Relaxed crystal structures

Cu2HgIn2S5 (Cm), relaxed in HSE06:
{"group": "Cm", "cell": {"a": 20.761, "b": 3.988, "c": 5.61, "beta": 105.46}, "sites": [["Cu", "2a", 0, 0, 0], ["Cu", "2a", 0.1913, 0, 0.1966], ["Hg", "2a", 0.4041, 0, 0.414], ["In", "2a", 0.5953, 0, 0.6069], ["In", "2a", 0.7926, 0, 0.8074], ["S", "2a", 0.0954, 0, 0.3406], ["S", "2a", 0.2884, 0, 0.5343], ["S", "2a", 0.5, 0, 0.7883], ["S", "2a", 0.6945, 0, 0.9773], ["S", "2a", 0.8997, 0, 0.1259]]}

CuMgInTe3 (I-42d), relaxed in HSE06:
{"group": "I-42d", "cell": {"a": 6.316, "c": 38.035}, "sites": [["Mg", "4a", 0, 0, 0], ["Mg", "4b", 0, 0, 0.5], ["Cu", "8c", 0, 0, 0.1653], ["In", "8c", 0, 0, 0.3343], ["Te", "8d", 0.224, 0.25, 0.125], ["Te", "16e", 0.2371, 0.7372, 0.0437]]}

AgIn2AsSe2 (I-4m2), relaxed in HSE06:
{"group": "I-4m2", "cell": {"a": 4.265, "c": 18.689}, "sites": [["Ag", "2a", 0, 0, 0], ["In", "4e", 0, 0, 0.332], ["As", "2c", 0, 0.5, 0.25], ["Se", "4f", 0, 0.5, 0.5859]]}
